Relaxed structures: P6/mmm AlB2(10-12) on P212121 As2O5(100)

4 cells of AlB2(10-12) on 1 of As2O5(100), with [14-5-3] along [010]; the film is strained by +1.7% and −1.4% in the plane and +0.6% along its normal. The learned potential PET-MAD placed the film on the substrate, for up to three pairs of terminations. DFT then relaxed up to 6 Å on each side of the interface, with the rest of the substrate held and the rest of the film rigid, and the same atoms of each slab alone.

The interface (32 Al, 32 As, 64 B and 80 O atoms), relaxed in r2SCAN+rVV10:
208
Lattice="8.477 0 0 0 8.6553 0 0 0 44.8" pbc="T T F"
O 7.46 2.212 6.56
O 1.593 1.236 7.456
O 4.351 1.168 7.507
O 1.888 8.498 7.656
As 8.322 1.661 7.795
As 5.561 5.019 7.828
O 4.284 3.909 8.424
O 8.014 0.108 8.521
As 4.475 2.191 8.733
O 4.971 6.494 8.782
O 6.882 4.634 8.903
O 0.086 2.736 9.128
As 1.028 7.979 9.155
O 6.08 2.087 9.394
O 2.28 6.628 9.409
O 8.324 6.819 9.74
O 3.3 2.152 10.015
As 3.882 6.777 10.03
As 7.144 3.337 10.118
O 1.429 0.397 10.399
O 4.11 8.427 10.378
O 8.43 4.377 10.994
O 5.777 3.91 11.163
As 8.202 6.02 11.246
As 2.971 0.901 11.268
O 7.524 2.022 11.345
O 4.021 5.786 11.388
O 6.591 6.431 11.603
O 1.916 2.174 12.072
O 4.447 1.439 12.186
O 0.958 6.446 12.29
As 5.522 5.154 12.402
As 0.282 1.867 12.465
O 2.687 8.304 12.542
O 0.039 0.206 12.744
O 4.277 4.122 13.228
O 6.922 4.696 13.437
As 4.519 2.456 13.527
O 5.162 6.545 13.613
As 1.291 7.803 13.555
O 0.182 2.88 13.796
O 6.151 2.177 13.946
O 2.326 6.505 14.343
O 8.294 7.207 14.493
O 3.315 2.217 14.677
As 7.186 3.476 14.735
As 3.958 6.784 14.763
O 1.555 0.368 14.853
O 4.2 8.449 15.062
O 8.438 4.534 15.545
O 5.794 3.959 15.754
As 8.197 6.199 15.844
As 2.948 0.852 15.873
O 7.553 2.111 15.93
O 4.056 5.776 16.114
O 6.565 6.478 16.264
O 1.912 2.151 16.661
O 4.421 1.448 16.811
O 0.924 6.438 16.995
As 0.28 1.872 17.081
As 5.529 5.18 17.052
O 2.683 8.287 17.171
O 0.039 0.206 17.379
O 4.277 4.122 17.863
O 6.922 4.696 18.072
As 4.519 2.456 18.162
O 5.162 6.545 18.248
As 1.291 7.803 18.19
O 0.182 2.88 18.432
O 6.151 2.177 18.581
O 2.326 6.505 18.978
O 8.294 7.207 19.128
O 3.315 2.217 19.312
As 7.186 3.476 19.37
As 3.958 6.784 19.398
O 1.555 0.368 19.488
O 4.2 8.449 19.697
O 8.458 4.553 20.104
O 5.699 3.979 20.236
As 2.939 0.849 20.517
As 8.153 6.187 20.451
O 7.516 2.172 20.605
O 4.038 5.808 20.778
O 6.519 6.469 20.778
O 1.89 2.134 21.307
O 4.343 1.442 21.614
As 5.55 5.126 21.588
As 0.255 1.856 21.711
O 0.732 6.376 21.752
O 2.646 8.265 21.801
O 8.448 0.238 22.033
O 6.991 4.485 22.344
O 4.347 4.08 22.543
As 1.304 7.725 22.831
O 5.37 6.375 22.924
As 4.492 2.439 22.971
O 0.203 2.798 23.133
O 6.097 2.122 23.477
O 2.564 6.132 23.542
As 7.218 3.548 23.907
As 4.092 6.497 24.024
O 3.464 2.281 24.284
O 4.391 7.965 24.798
O 4.523 5.577 25.492
O 8.076 2.642 25.559
As 7.589 6.198 25.691
As 0.696 1.113 25.807
Al 2.831 2.325 25.979
O 0.653 6.653 26.244
O 6.576 7.532 26.448
Al 4.638 7.325 26.505
O 5.651 3.004 26.886
Al 4.53 4.4 26.905
O 2.889 7.696 26.933
O 7.346 5.007 27.068
Al 7.498 3.16 27.157
Al 1.853 6.345 27.429
B 2.504 3.854 27.7
B 0.449 1.463 27.846
Al 5.068 1.519 27.755
B 6.468 8.236 27.759
Al 2.584 0.421 28.06
B 7.327 0.92 28.348
B 1.054 3.086 28.294
B 4.763 5.868 28.286
B 3.219 5.163 28.574
B 5.257 7.415 28.648
Al 6.785 5.444 28.815
B 0.043 4.01 29.416
B 6.37 1.88 29.502
B 2.079 6.188 29.53
B 4.242 8.416 29.618
B 6.95 3.449 29.921
B 0.483 5.638 29.851
B 4.779 1.355 29.973
Al 0.208 1.701 29.991
Al 2.246 3.871 30.047
B 2.652 7.82 29.956
Al 6.509 8.379 30.169
Al 4.235 6.156 30.329
B 7.913 6.678 30.79
B 1.598 0.195 30.873
B 3.724 2.384 30.889
B 5.873 4.503 30.859
B 2.132 1.81 31.292
B 4.271 3.965 31.313
B 6.388 6.091 31.342
B 0.001 8.293 31.267
Al 5.9 2.349 31.639
Al 8.029 4.445 31.648
Al 1.573 6.661 31.62
Al 3.722 0.199 31.686
B 7.449 0.658 32.227
B 1.095 2.829 32.233
B 3.219 5.001 32.219
B 5.334 7.143 32.218
B 5.878 0.093 32.669
B 7.997 2.257 32.669
B 1.639 4.421 32.669
B 3.759 6.585 32.669
Al 1.132 0.613 33.136
Al 3.251 2.777 33.136
Al 5.37 4.941 33.136
Al 7.49 7.104 33.136
B 4.855 1.12 33.585
B 6.975 3.284 33.585
B 0.617 5.447 33.585
B 2.736 7.611 33.585
B 3.291 0.545 34.063
B 5.41 2.709 34.063
B 7.529 4.873 34.063
B 1.171 7.037 34.063
Al 7.005 1.058 34.534
Al 0.647 3.221 34.534
Al 2.767 5.385 34.534
Al 4.886 7.549 34.534
B 2.252 1.599 34.93
B 4.371 3.763 34.93
B 6.49 5.926 34.93
B 0.133 8.09 34.93
B 0.68 1.03 35.366
B 2.799 3.194 35.366
B 4.918 5.358 35.366
B 7.038 7.521 35.366
Al 4.461 1.446 35.905
Al 6.58 3.61 35.905
Al 0.222 5.774 35.905
Al 2.341 7.938 35.905
B 8.153 2.023 36.362
B 1.795 4.187 36.362
B 3.914 6.351 36.362
B 6.034 8.515 36.362
B 6.619 1.41 36.868
B 0.261 3.574 36.868
B 2.38 5.738 36.868
B 4.5 7.902 36.868
Al 1.844 1.911 37.302
Al 3.963 4.075 37.302
Al 6.083 6.239 37.302
Al 8.202 8.402 37.302
B 3.404 0.332 37.746
B 5.523 2.496 37.746
B 7.642 4.66 37.746
B 1.284 6.824 37.746
B 3.929 1.942 37.993
B 6.049 4.106 37.993
B 8.168 6.269 37.993
B 1.81 8.433 37.993

The strained slab of P6/mmm AlB2(10-12) alone (32 Al and 64 B atoms), relaxed in r2SCAN+rVV10:
96
Lattice="8.477 0 0 0 8.6553 0 0 0 24" pbc="T T F"
Al 2.897 1.265 6.568
Al 5.016 3.429 6.568
Al 7.135 5.593 6.568
Al 0.778 7.756 6.568
Al 5.53 0.608 6.954
B 0.801 1.205 7.019
Al 7.649 2.772 6.954
B 2.92 3.368 7.019
Al 1.291 4.936 6.954
B 5.039 5.532 7.019
Al 3.41 7.1 6.954
B 7.159 7.696 7.019
B 7.825 0.51 7.602
B 1.467 2.674 7.602
B 3.586 4.838 7.602
B 5.706 7.002 7.602
B 6.867 1.445 8.705
B 0.51 3.609 8.705
B 2.629 5.773 8.705
B 4.748 7.936 8.705
B 5.273 0.887 9.129
B 7.392 3.051 9.129
B 1.035 5.215 9.129
B 3.154 7.379 9.129
Al 0.633 1.325 9.369
Al 2.752 3.489 9.369
Al 4.872 5.653 9.369
Al 6.991 7.817 9.369
B 4.224 1.935 10.043
B 6.343 4.099 10.043
B 8.462 6.263 10.043
B 2.104 8.427 10.044
B 2.651 1.368 10.495
B 4.77 3.531 10.495
B 6.889 5.695 10.495
B 0.531 7.859 10.495
Al 6.37 1.916 10.831
Al 0.012 4.079 10.831
Al 2.131 6.243 10.831
Al 4.25 8.407 10.831
B 7.963 0.224 11.424
B 1.605 2.387 11.424
B 3.724 4.551 11.424
B 5.843 6.715 11.424
B 0.026 1.821 11.86
B 2.145 3.985 11.86
B 4.264 6.149 11.86
B 6.383 8.312 11.86
Al 1.637 0.177 12.327
Al 3.757 2.341 12.327
Al 5.876 4.505 12.327
Al 7.995 6.668 12.327
B 5.361 0.684 12.777
B 7.48 2.848 12.777
B 1.122 5.012 12.777
B 3.242 7.175 12.777
B 3.796 0.109 13.255
B 5.915 2.273 13.255
B 8.035 4.437 13.255
B 1.677 6.601 13.255
Al 7.511 0.622 13.725
Al 1.153 2.785 13.725
Al 3.272 4.949 13.725
Al 5.391 7.113 13.725
B 2.758 1.163 14.121
B 4.877 3.327 14.121
B 6.996 5.49 14.121
B 0.638 7.654 14.121
B 1.185 0.594 14.557
B 3.305 2.758 14.557
B 5.424 4.922 14.557
B 7.543 7.086 14.557
Al 4.966 1.01 15.096
Al 7.085 3.174 15.096
Al 0.728 5.338 15.096
Al 2.847 7.502 15.096
B 0.181 1.587 15.553
B 2.301 3.751 15.553
B 4.42 5.915 15.553
B 6.539 8.079 15.553
B 7.125 0.974 16.059
B 0.767 3.138 16.059
B 2.886 5.302 16.059
B 5.005 7.466 16.059
Al 2.35 1.475 16.493
Al 4.469 3.639 16.493
Al 6.588 5.803 16.493
Al 0.231 7.967 16.493
B 6.028 2.06 16.938
B 8.148 4.224 16.938
B 1.79 6.388 16.938
B 3.909 8.552 16.938
B 4.435 1.506 17.184
B 6.554 3.67 17.184
B 0.196 5.833 17.184
B 2.316 7.997 17.184

The interface (32 Al, 32 As, 64 B and 80 O atoms), relaxed in r2SCAN+rVV10:
208
Lattice="8.477 0 0 0 8.6553 0 0 0 44.8" pbc="T T F"
O 7.435 2.002 6.932
As 2.834 0.745 7.127
O 1.712 1.996 7.73
O 4.303 1.399 7.965
As 0.009 1.765 8.116
O 2.445 8.08 8.271
O 0.004 0.091 8.625
O 4.939 3.959 9.115
O 6.372 4.115 9.09
O 5.036 6.598 9.213
As 4.605 2.241 9.41
O 0.029 2.788 9.5
As 1.27 7.916 9.588
O 6.098 1.767 10.021
O 2.282 6.561 10.205
O 8.32 7.013 10.188
As 4.028 6.773 10.445
O 3.285 2.226 10.455
As 7.109 3.267 10.575
O 1.482 0.466 10.777
O 4.093 8.481 10.845
O 8.382 4.468 11.21
As 8.205 6.095 11.633
As 2.973 0.867 11.746
O 5.803 3.841 11.664
O 7.619 2.04 11.791
O 4.104 5.807 11.872
O 6.595 6.437 12.046
O 1.949 2.167 12.543
O 4.442 1.444 12.649
O 0.915 6.415 12.77
As 5.521 5.169 12.855
As 0.323 1.861 12.953
O 2.675 8.29 13.012
O 0.039 0.206 13.212
O 4.277 4.122 13.696
O 6.922 4.696 13.905
As 4.519 2.456 13.994
As 1.291 7.803 14.023
O 5.162 6.545 14.081
O 0.182 2.88 14.264
O 6.151 2.177 14.414
O 2.326 6.505 14.811
O 8.294 7.207 14.961
O 3.315 2.217 15.145
As 7.186 3.476 15.203
As 3.958 6.784 15.231
O 1.555 0.368 15.321
O 4.2 8.449 15.53
O 8.438 4.534 16.013
O 5.794 3.959 16.222
As 2.948 0.852 16.341
As 8.197 6.199 16.312
O 7.553 2.111 16.398
O 4.056 5.776 16.582
O 6.565 6.478 16.732
O 1.912 2.151 17.129
O 4.421 1.448 17.279
As 0.28 1.872 17.549
As 5.529 5.18 17.52
O 0.924 6.438 17.462
O 2.683 8.287 17.639
O 0.039 0.206 17.847
O 4.277 4.122 18.331
O 6.922 4.696 18.54
As 4.519 2.456 18.63
O 5.162 6.545 18.716
As 1.291 7.803 18.658
O 0.182 2.88 18.899
O 6.151 2.177 19.049
O 2.326 6.505 19.446
O 8.294 7.207 19.596
O 3.315 2.217 19.78
As 7.186 3.476 19.838
As 3.958 6.784 19.866
O 1.555 0.368 19.956
O 4.2 8.449 20.165
O 8.44 4.506 20.671
O 5.784 3.97 20.867
As 8.239 6.177 20.914
As 2.931 0.871 20.974
O 7.494 2.108 21.072
O 4.046 5.77 21.203
O 6.631 6.457 21.386
O 1.811 2.129 21.791
O 4.305 1.562 22.007
O 1.051 6.423 21.966
As 5.515 5.202 22.136
As 0.198 1.772 22.204
O 2.705 8.335 22.322
O 8.459 0.085 22.396
O 4.222 4.226 23.064
O 5.173 6.753 23.231
As 1.285 7.756 23.225
O 6.799 4.646 23.256
As 4.25 2.55 23.383
O 8.447 2.595 23.677
O 5.819 2.159 23.968
O 2.432 6.521 24.079
O 8.423 6.815 24.098
As 4.029 6.955 24.434
O 3.074 2.337 24.544
As 7.01 3.413 24.518
O 1.345 0.18 24.591
O 4.06 8.567 25.228
Al 2.543 0.963 25.587
As 0.166 6.094 25.592
O 4.567 6.282 25.852
O 1.157 4.773 25.994
O 7.054 5.848 26.059
Al 4.934 7.83 26.794
O 6.442 0.216 26.927
As 4.713 3.59 26.998
O 0.374 7.157 27.012
Al 8.238 0.765 27.204
Al 1.056 4.184 27.7
B 1.821 0.82 27.754
Al 7.241 6.359 27.809
Al 5.961 1.745 28.044
B 7.982 2.697 28.096
B 5.798 4.77 28.24
B 3.636 6.996 28.325
B 3.294 0.035 28.368
B 1.138 2.226 28.468
Al 1.512 7.327 28.545
B 7.403 4.248 28.594
B 5.245 6.416 28.642
Al 3.637 4.835 28.898
B 4.272 1.053 29.419
B 0.032 5.343 29.448
B 2.135 3.225 29.478
B 6.357 7.493 29.527
B 5.824 0.452 29.943
B 3.702 2.643 29.936
B 7.977 6.971 29.861
B 1.588 4.796 29.958
Al 2.077 1.041 30.099
Al 8.384 3.018 30.267
Al 6.32 5.22 30.395
Al 4.21 7.56 30.361
B 0.576 8.023 30.741
B 6.864 1.485 30.879
B 4.727 3.642 30.886
B 2.631 5.817 30.881
B 8.467 0.934 31.275
B 6.315 3.074 31.345
B 2.102 7.422 31.295
B 4.184 5.229 31.366
Al 4.697 1.474 31.642
Al 2.582 3.576 31.734
Al 0.494 5.806 31.683
Al 6.886 7.986 31.659
B 1.012 1.953 32.241
B 7.372 4.116 32.239
B 5.25 6.279 32.224
B 3.137 8.455 32.218
B 2.586 1.381 32.686
B 0.467 3.544 32.686
B 6.825 5.708 32.686
B 4.706 7.872 32.686
Al 7.332 1.9 33.154
Al 5.213 4.064 33.154
Al 3.094 6.228 33.154
Al 0.975 8.392 33.154
B 5.728 0.243 33.603
B 3.609 2.407 33.603
B 1.49 4.571 33.603
B 7.848 6.735 33.603
B 5.174 1.833 34.081
B 3.055 3.996 34.081
B 0.935 6.16 34.081
B 7.293 8.324 34.081
Al 3.578 0.181 34.551
Al 1.459 2.345 34.551
Al 7.817 4.509 34.551
Al 5.698 6.673 34.551
B 8.331 0.723 34.947
B 6.212 2.886 34.947
B 4.093 5.05 34.947
B 1.974 7.214 34.947
B 1.427 0.154 35.383
B 7.784 2.318 35.383
B 5.665 4.481 35.383
B 3.546 6.645 35.383
Al 6.123 0.57 35.922
Al 4.004 2.734 35.922
Al 1.884 4.897 35.922
Al 8.242 7.061 35.922
B 2.431 1.147 36.38
B 0.311 3.311 36.38
B 6.669 5.475 36.38
B 4.55 7.639 36.38
B 3.965 0.534 36.885
B 1.845 2.698 36.885
B 8.203 4.862 36.885
B 6.084 7.025 36.885
Al 0.262 1.035 37.319
Al 6.62 3.199 37.319
Al 4.501 5.362 37.319
Al 2.381 7.526 37.319
B 5.061 1.62 37.764
B 2.941 3.784 37.764
B 0.822 5.948 37.764
B 7.18 8.112 37.764
B 6.654 1.065 38.011
B 4.535 3.229 38.011
B 2.416 5.393 38.011
B 0.296 7.557 38.011

The interface (32 Al, 32 As, 64 B and 80 O atoms), relaxed in r2SCAN+rVV10:
208
Lattice="8.477 0 0 0 8.6553 0 0 0 44.8" pbc="T T F"
O 7.46 2.212 6.811
O 1.593 1.236 7.706
O 4.351 1.168 7.758
O 1.888 8.498 7.906
As 8.322 1.661 8.046
As 5.561 5.019 8.078
O 4.284 3.909 8.674
O 8.014 0.108 8.771
As 4.475 2.191 8.983
O 4.971 6.494 9.032
O 6.882 4.634 9.154
O 0.086 2.736 9.379
As 1.028 7.979 9.405
O 6.08 2.087 9.644
O 2.28 6.628 9.659
O 8.324 6.819 9.99
O 3.3 2.152 10.265
As 3.882 6.777 10.281
As 7.144 3.337 10.369
O 1.429 0.397 10.649
O 4.11 8.427 10.628
O 8.43 4.377 11.244
O 5.777 3.91 11.414
As 2.971 0.901 11.518
As 8.202 6.02 11.497
O 7.524 2.022 11.596
O 4.021 5.786 11.639
O 6.591 6.431 11.854
O 1.916 2.174 12.323
O 4.447 1.439 12.436
O 0.958 6.446 12.54
As 0.282 1.867 12.715
As 5.522 5.154 12.653
O 2.687 8.304 12.793
O 0.039 0.206 12.995
O 4.277 4.122 13.478
O 6.922 4.696 13.687
As 4.519 2.456 13.777
As 1.291 7.803 13.806
O 5.162 6.545 13.863
O 0.182 2.88 14.047
O 6.151 2.177 14.197
O 2.326 6.505 14.594
O 8.294 7.207 14.744
O 3.315 2.217 14.927
As 7.186 3.476 14.985
As 3.958 6.784 15.014
O 1.555 0.368 15.103
O 4.2 8.449 15.312
O 8.438 4.534 15.796
O 5.794 3.959 16.005
As 2.948 0.852 16.123
As 8.197 6.199 16.095
O 7.553 2.111 16.181
O 4.056 5.776 16.364
O 6.565 6.478 16.514
O 1.912 2.151 16.911
O 4.421 1.448 17.061
O 0.924 6.438 17.245
As 0.28 1.872 17.331
As 5.529 5.18 17.303
O 2.683 8.287 17.421
O 0.039 0.206 17.63
O 4.277 4.122 18.113
O 6.922 4.696 18.322
As 4.519 2.456 18.412
As 1.291 7.803 18.441
O 5.162 6.545 18.498
O 0.182 2.88 18.682
O 6.151 2.177 18.832
O 2.326 6.505 19.229
O 8.294 7.207 19.379
O 3.315 2.217 19.563
As 7.186 3.476 19.62
As 3.958 6.784 19.649
O 1.555 0.368 19.739
O 4.2 8.449 19.948
O 8.438 4.527 20.427
O 5.772 3.988 20.621
As 2.946 0.848 20.737
As 8.211 6.187 20.705
O 7.515 2.128 20.897
O 4.076 5.862 21.069
O 6.606 6.502 21.183
O 1.883 2.109 21.585
O 4.39 1.477 21.784
O 0.963 6.37 21.842
As 5.557 5.196 21.92
As 0.262 1.775 21.978
O 2.692 8.266 22.015
O 0.013 0.103 22.237
O 4.321 4.157 22.826
O 6.967 4.586 22.856
As 1.323 7.721 23.008
As 4.469 2.488 23.117
O 5.304 6.485 23.314
O 0.149 2.657 23.44
O 6.025 2.169 23.741
O 2.462 6.522 23.836
O 8.467 6.955 24.082
As 7.231 3.489 24.203
O 1.546 0.35 24.263
As 4.048 6.866 24.345
O 3.336 2.346 24.39
O 4.19 8.541 24.67
As 2.803 0.895 25.341
As 0.293 6.355 25.627
O 1.126 4.853 25.761
O 4.079 5.973 25.794
O 7.252 5.968 26.239
O 1.099 7.458 26.616
O 6.421 3.447 27.11
B 1.463 4.456 27.128
B 3.82 6.409 27.13
B 7.514 2.515 27.498
B 5.335 0.528 27.622
Al 7.036 5.032 27.749
B 0.577 3.162 27.811
B 2.736 5.329 27.925
B 4.778 7.603 27.883
B 6.95 0.993 27.99
Al 5.224 2.607 28.214
Al 3.334 0.657 28.402
Al 1.155 7.058 28.389
B 1.649 2.128 28.817
B 3.757 4.255 28.91
B 5.813 6.449 28.864
B 8.005 8.598 28.858
B 1.119 0.512 29.28
B 5.315 4.848 29.347
B 7.47 6.977 29.268
B 3.19 2.708 29.363
Al 1.528 4.345 29.497
Al 7.985 2.167 29.647
Al 3.678 6.472 29.609
Al 5.877 8.595 29.679
B 0.019 5.955 30.246
B 4.238 1.66 30.306
B 6.376 3.816 30.265
B 2.141 8.149 30.268
B 5.815 2.234 30.734
B 7.961 4.368 30.707
B 1.572 6.562 30.742
B 3.701 0.061 30.753
Al 2.079 1.712 31.112
Al 4.202 3.878 31.128
Al 6.351 5.999 31.074
Al 8.442 8.175 31.096
B 6.86 1.182 31.607
B 0.515 3.342 31.617
B 2.625 5.516 31.613
B 4.756 7.668 31.608
B 8.433 1.752 32.084
B 2.075 3.924 32.083
B 4.201 6.086 32.081
B 6.321 8.241 32.077
Al 4.723 1.248 32.555
Al 6.842 3.412 32.555
Al 0.484 5.576 32.555
Al 2.604 7.74 32.555
B 0.987 0.733 33.016
B 3.106 2.897 33.016
B 5.225 5.061 33.016
B 7.345 7.225 33.016
B 2.554 1.31 33.481
B 4.674 3.474 33.481
B 6.793 5.638 33.481
B 0.435 7.801 33.481
Al 7.314 0.802 33.947
Al 0.957 2.966 33.947
Al 3.076 5.13 33.947
Al 5.195 7.293 33.947
B 3.592 0.264 34.364
B 5.712 2.427 34.364
B 7.831 4.591 34.364
B 1.473 6.755 34.364
B 5.157 0.838 34.819
B 7.276 3.001 34.819
B 0.918 5.165 34.819
B 3.037 7.329 34.819
Al 1.449 0.341 35.304
Al 3.568 2.505 35.304
Al 5.687 4.668 35.304
Al 7.807 6.832 35.304
B 8.291 1.992 35.769
B 1.933 4.156 35.769
B 4.052 6.32 35.769
B 6.172 8.484 35.769
B 7.718 0.43 36.265
B 1.36 2.594 36.265
B 3.479 4.758 36.265
B 5.598 6.922 36.265
Al 6.202 2.139 36.948
Al 8.321 4.303 36.948
Al 1.963 6.466 36.948
Al 4.082 8.63 36.948
B 2.466 1.538 37.16
B 4.585 3.702 37.16
B 6.704 5.866 37.16
B 0.347 8.03 37.16
B 4.052 2.113 37.45
B 6.171 4.277 37.45
B 8.29 6.441 37.45
B 1.933 8.605 37.45
Al 0.312 1.514 38.058
Al 2.432 3.678 38.058
Al 4.551 5.842 38.058
Al 6.67 8.006 38.058

The strained slab of P6/mmm AlB2(10-12) alone (32 Al and 64 B atoms), relaxed in r2SCAN+rVV10:
96
Lattice="8.477 0 0 0 8.6553 0 0 0 24" pbc="T T F"
B 5.274 0.522 6.757
B 7.394 2.684 6.758
B 1.036 4.849 6.758
B 3.156 7.013 6.758
Al 3.127 0.506 7.132
B 6.878 1.077 7.074
Al 5.246 2.669 7.132
B 0.521 3.242 7.074
Al 7.366 4.833 7.132
B 2.64 5.406 7.074
Al 1.008 6.997 7.131
B 4.759 7.57 7.074
B 1.649 2.134 7.938
B 3.768 4.299 7.938
B 5.887 6.462 7.938
B 8.007 8.626 7.938
B 1.1 0.555 8.439
B 3.219 2.719 8.438
B 5.339 4.882 8.439
B 7.458 7.046 8.438
Al 7.974 2.155 8.791
Al 1.617 4.319 8.791
Al 3.736 6.483 8.791
Al 5.855 8.647 8.791
B 4.254 1.701 9.406
B 6.374 3.865 9.406
B 0.016 6.029 9.406
B 2.135 8.193 9.406
B 3.707 0.111 9.87
B 5.825 2.275 9.87
B 7.945 4.439 9.87
B 1.588 6.603 9.87
Al 2.096 1.722 10.171
Al 4.216 3.886 10.171
Al 6.335 6.05 10.171
Al 8.454 8.214 10.171
B 6.865 1.233 10.755
B 0.507 3.397 10.755
B 2.627 5.561 10.755
B 4.746 7.724 10.755
B 8.447 1.796 11.202
B 2.088 3.96 11.202
B 4.208 6.124 11.202
B 6.327 8.288 11.202
Al 4.727 1.295 11.681
Al 6.846 3.459 11.681
Al 0.488 5.623 11.681
Al 2.608 7.787 11.681
B 0.991 0.78 12.141
B 3.11 2.944 12.141
B 5.229 5.108 12.141
B 7.349 7.272 12.141
B 2.558 1.357 12.606
B 4.678 3.521 12.606
B 6.797 5.684 12.606
B 0.439 7.848 12.606
Al 7.318 0.849 13.073
Al 0.961 3.013 13.073
Al 3.08 5.176 13.073
Al 5.199 7.34 13.073
B 3.596 0.31 13.49
B 5.716 2.474 13.49
B 7.835 4.638 13.49
B 1.477 6.802 13.49
B 5.16 0.884 13.945
B 7.28 3.048 13.945
B 0.922 5.212 13.945
B 3.041 7.376 13.945
Al 1.453 0.388 14.43
Al 3.572 2.551 14.43
Al 5.691 4.715 14.43
Al 7.811 6.879 14.43
B 8.295 2.039 14.895
B 1.937 4.203 14.895
B 4.056 6.367 14.895
B 6.176 8.531 14.895
B 7.722 0.477 15.39
B 1.364 2.641 15.39
B 3.483 4.805 15.39
B 5.602 6.969 15.39
Al 4.086 0.022 16.073
Al 6.206 2.186 16.073
Al 8.325 4.349 16.073
Al 1.967 6.513 16.073
B 2.47 1.585 16.285
B 4.589 3.749 16.285
B 6.708 5.913 16.285
B 0.351 8.077 16.285
B 4.056 2.16 16.576
B 6.175 4.324 16.576
B 8.294 6.488 16.576
B 1.937 8.652 16.576
Al 0.316 1.561 17.183
Al 2.436 3.725 17.183
Al 4.555 5.889 17.183
Al 6.674 8.053 17.183
